Relaxed surfaces of Tl3AgI4 (Pmmn)

Miller indices refer to the conventional cell with roughly a = 4.8 Å, b = 12.5 Å, c = 11.0 Å. A slab's termination, or an adsorbate's site, needn't be the most stable one. Unless it was free, the lattice is the bulk crystal's, which may come from another functional.

A (001) slab (4 Ag, 16 I and 12 Tl atoms), relaxed in r2SCAN+rVV10:
32
Lattice="4.745 0 0 0 12.1355 0 0 0 34.368" pbc="T T F"
I 3.559 3.034 7.258
Tl 3.559 6.395 8.279
Tl 3.559 11.808 8.279
Ag 1.186 3.034 8.842
I 3.559 9.102 10.155
I 1.186 0.592 10.36
I 1.186 5.476 10.36
Tl 3.559 3.034 11.508
Tl 1.186 9.102 12.563
I 1.186 3.034 13.864
I 3.559 6.675 13.905
I 3.559 11.528 13.905
Ag 3.559 9.102 15.336
Tl 1.186 0.611 15.951
Tl 1.186 5.457 15.951
I 1.186 9.102 16.993
I 3.559 3.034 17.375
Tl 3.559 6.679 18.417
Tl 3.559 11.525 18.417
Ag 1.186 3.034 19.032
I 1.186 0.607 20.463
I 1.186 5.46 20.463
I 3.559 9.102 20.504
Tl 3.559 3.034 21.805
Tl 1.186 9.102 22.86
I 3.559 6.66 24.008
I 3.559 11.543 24.008
I 1.186 3.034 24.213
Ag 3.559 9.102 25.526
Tl 1.186 0.327 26.089
Tl 1.186 5.74 26.089
I 1.186 9.102 27.11

A (001) slab (4 Ag, 16 I and 12 Tl atoms), relaxed in r2SCAN+rVV10:
32
Lattice="4.745 0 0 0 12.1355 0 0 0 33.4692" pbc="T T F"
Tl 1.186 9.102 7.541
I 1.186 3.034 8.168
I 3.559 6.73 8.352
I 3.559 11.473 8.352
Ag 3.559 9.102 9.89
Tl 1.186 0.844 10.33
Tl 1.186 5.224 10.33
I 1.186 9.102 11.473
I 3.559 3.034 11.898
Tl 3.559 6.653 12.84
Tl 3.559 11.55 12.84
Ag 1.186 3.034 13.58
I 1.186 0.573 14.922
I 1.186 5.494 14.922
I 3.559 9.102 14.942
Tl 3.559 3.034 16.163
Tl 1.186 9.102 17.307
I 1.186 3.034 18.528
I 3.559 6.641 18.548
I 3.559 11.562 18.548
Ag 3.559 9.102 19.89
Tl 1.186 0.586 20.629
Tl 1.186 5.482 20.629
I 1.186 9.102 21.571
I 3.559 3.034 21.996
Tl 3.559 6.912 23.14
Tl 3.559 11.292 23.14
Ag 1.186 3.034 23.58
I 1.186 0.662 25.117
I 1.186 5.406 25.117
I 3.559 9.102 25.302
Tl 3.559 3.034 25.929

A (103) slab (8 Ag, 32 I and 24 Tl atoms), relaxed in r2SCAN+rVV10 with the first 30 atoms held:
64
Lattice="12.1355 0 0 0 17.5016 0 0 0 26.5618" pbc="T T F"
Tl 0.646 5.144 10.826
Tl 5.421 5.144 10.826
I 3.034 7.901 11.05
I 6.652 2.034 11.095
I 11.551 2.034 11.095
Ag 3.034 10.796 11.08
I 9.102 13.598 11.241
I 3.034 3.904 12.56
Ag 9.102 6.706 12.721
I 0.584 15.467 12.706
I 5.484 15.467 12.706
I 9.102 9.601 12.752
Tl 6.714 12.357 12.976
Tl 11.489 12.357 12.976
Tl 3.034 0.588 13.117
Tl 9.102 3.271 13.445
Tl 0.646 9.004 13.586
Tl 5.421 9.004 13.586
I 3.034 11.76 13.81
Ag 3.034 14.655 13.841
I 6.652 5.894 13.856
I 11.551 5.894 13.856
I 9.102 17.457 14.002
I 3.034 7.763 15.321
I 0.584 1.825 15.466
I 5.484 1.825 15.466
Ag 9.102 10.565 15.481
I 9.102 13.46 15.512
Tl 6.714 16.217 15.736
Tl 11.489 16.217 15.736
I 9.102 2.169 7.177
Ag 9.102 16.98 7.766
Tl 0.349 1.235 8.028
Tl 5.718 1.235 8.028
Tl 9.102 13.147 8.048
I 6.7 15.659 8.208
I 11.503 15.659 8.208
I 9.102 9.739 8.254
I 3.034 0.206 9.709
Ag 9.102 2.908 9.934
I 9.102 5.792 10.019
I 0.621 11.715 9.959
I 5.446 11.715 9.959
Tl 6.845 8.682 10.225
Tl 11.358 8.682 10.225
Tl 3.034 14.398 10.357
Tl 9.102 16.932 10.803
Tl 3.034 4.429 15.759
Tl 9.102 6.963 16.205
Tl 0.777 12.679 16.336
Tl 5.29 12.679 16.336
I 3.034 15.569 16.543
Ag 3.034 0.951 16.628
I 6.689 9.646 16.603
I 11.514 9.646 16.603
I 9.102 3.654 16.853
I 3.034 11.622 18.308
I 0.632 5.702 18.353
I 5.435 5.702 18.353
Tl 6.417 2.625 18.534
Tl 11.786 2.625 18.534
Tl 3.034 8.214 18.513
Ag 3.034 4.381 18.796
I 3.034 1.69 19.384

A (122) slab (8 Ag, 32 I and 24 Tl atoms), relaxed in r2SCAN+rVV10 with the first 32 atoms held:
64
Lattice="13.9187 0 0 6.4706 13.9808 0 0 0 28.2147" pbc="T T F"
I 15.712 7.44 11.731
I 4.317 3.132 11.976
Tl 9.37 7.154 12.231
Tl 11.726 2.87 12.309
I 6.01 7.099 12.327
Ag 12.88 7.14 12.255
Tl 18.369 9.893 12.251
I 11.86 9.739 12.646
I 7.552 11.136 12.556
Tl 15.134 4.025 12.893
Ag 6.531 13.735 12.947
I 13.401 13.776 12.874
Tl 14.961 10.982 12.951
Tl 10.041 13.721 12.971
I 8.624 3.763 13.226
I 17.619 13.435 13.471
I 12.476 5.717 14.744
I 1.082 1.408 14.989
Tl 6.135 5.431 15.244
Tl 8.491 1.146 15.322
I 2.775 5.375 15.34
Ag 9.645 5.417 15.268
Tl 15.134 8.17 15.264
I 18.236 9.413 15.569
I 8.624 8.015 15.659
Tl 11.899 2.301 15.906
I 10.166 12.053 15.887
Tl 11.726 9.258 15.964
Tl 6.806 11.997 15.984
Ag 17.215 12.011 15.96
I 5.389 2.039 16.239
I 14.383 11.711 16.484
I 14.937 7.227 7.393
I 4.942 9.333 8.803
I 9.132 8.572 9.233
Ag 16.082 9.05 9.156
Tl 7.787 11.452 9.242
Tl 12.41 9.012 9.285
Tl 14.974 4.836 9.448
I 10.845 12.948 9.381
Tl 4.41 6.269 9.696
I 14.959 11.554 9.705
I 10.163 1.659 9.769
Tl 6.83 1.338 10.052
Tl 18.025 12.794 10.054
I 11.898 5.506 10.214
Ag 3.137 1.196 10.39
I 14.269 1.191 10.425
Ag 6.569 3.975 17.825
I 9.355 3.98 17.79
I 18.198 13.645 18.001
Tl 2.876 3.833 18.163
Tl 12.07 6.358 18.161
I 13.462 3.512 18.445
I 15.136 7.597 18.51
Tl 11.767 12.882 18.518
Tl 8.65 0.335 18.767
I 5.332 6.204 18.834
Tl 17.685 10.14 18.93
Tl 8.389 7.699 18.973
I 7.045 10.579 18.982
Ag 14.013 10.101 19.059
I 11.234 9.819 19.411
I 15.158 11.924 20.822

A (012) slab (6 Ag, 24 I and 18 Tl atoms), relaxed in r2SCAN+rVV10 with the first 22 atoms held:
48
Lattice="4.745 0 0 0 26.3201 0 0 0 29.6373" pbc="T T F"
Tl 3.559 9.099 11.503
Tl 1.186 19.834 11.895
I 3.559 22.554 12.046
I 1.186 11.018 12.897
Tl 3.559 13.738 13.048
Tl 3.559 4.695 13.35
Tl 1.186 24.473 13.44
I 3.559 0.905 13.827
I 3.559 18.036 13.941
Ag 3.559 20.835 14.28
I 3.559 7.722 14.393
I 1.186 14.659 15.245
Ag 1.186 1.547 15.357
I 1.186 4.345 15.697
I 1.186 21.477 15.81
Tl 3.559 24.228 16.197
Tl 1.186 17.686 16.287
Tl 1.186 8.643 16.589
I 3.559 11.363 16.74
I 1.186 26.148 17.592
Tl 3.559 2.547 17.743
Tl 1.186 13.283 18.135
I 3.559 7.572 7.358
Tl 1.186 4.821 7.515
Tl 3.559 16.073 8.789
Tl 1.186 9.488 8.945
I 3.559 3.054 9.108
I 3.559 12.084 9.053
Ag 3.559 5.811 9.593
I 3.559 19.034 9.632
I 1.186 25.847 10.542
Ag 1.186 12.722 10.618
I 1.186 6.448 11.063
I 1.186 15.501 11.067
Tl 1.186 2.297 11.692
Tl 3.559 20.084 17.946
I 3.559 6.88 18.57
I 3.559 15.934 18.574
Ag 3.559 9.659 19.02
I 3.559 22.854 19.095
I 1.186 3.347 20.006
Ag 1.186 16.57 20.044
I 1.186 19.327 20.53
I 1.186 10.298 20.585
Tl 3.559 12.894 20.692
Tl 1.186 6.308 20.849
Tl 3.559 17.56 22.123
I 1.186 14.81 22.28
